Relaxed crystal structures

LaCo4Tl4 (I4/m), relaxed in PBEsol:
{"group": "I4/m", "cell": {"a": 8.757, "c": 4.497}, "sites": [["La", "2a", 0, 0, 0], ["Co", "8h", 0.3964, 0.0733, 0], ["Tl", "8h", 0.2515, 0.365, 0]]}
